Relaxed crystal structures

Y3TaN4 (Cmmm), relaxed in PBEsol:
{"group": "Cmmm", "cell": {"a": 6.679, "b": 9.375, "c": 3.305}, "sites": [["Y", "2a", 0, 0, 0], ["Y", "4f", 0.25, 0.25, 0.5], ["Ta", "2b", 0.5, 0, 0], ["N", "4h", 0.2728, 0, 0.5], ["N", "4i", 0, 0.2663, 0]]}

Y24ZnTa8N32 (Fmmm), no spin, relaxed in r2SCAN:
{"group": "Fmmm", "cell": {"a": 13.586, "b": 18.899, "c": 13.615}, "sites": [["Zn", "4a", 0, 0, 0], ["Ta", "8i", 0, 0, 0.1762], ["Ta", "8i", 0, 0, 0.3754], ["Ta", "16j", 0.25, 0.25, 0.1205], ["Y", "16n", 0.2545, 0, 0.1249], ["Y", "16m", 0, 0.2505, 0.1248], ["Y", "16o", 0.1277, 0.1251, 0], ["Y", "16o", 0.3768, 0.1253, 0], ["Y", "32p", 0.1268, 0.1279, 0.2528], ["N", "8g", 0.1377, 0, 0], ["N", "8g", 0.3871, 0, 0], ["N", "16n", 0.1245, 0, 0.2576], ["N", "16o", 0.1353, 0.2493, 0], ["N", "16l", 0.1372, 0.25, 0.25], ["N", "16m", 0, 0.1107, 0.132], ["N", "16m", 0, 0.1201, 0.3771], ["N", "32p", 0.2494, 0.1335, 0.1236]]}
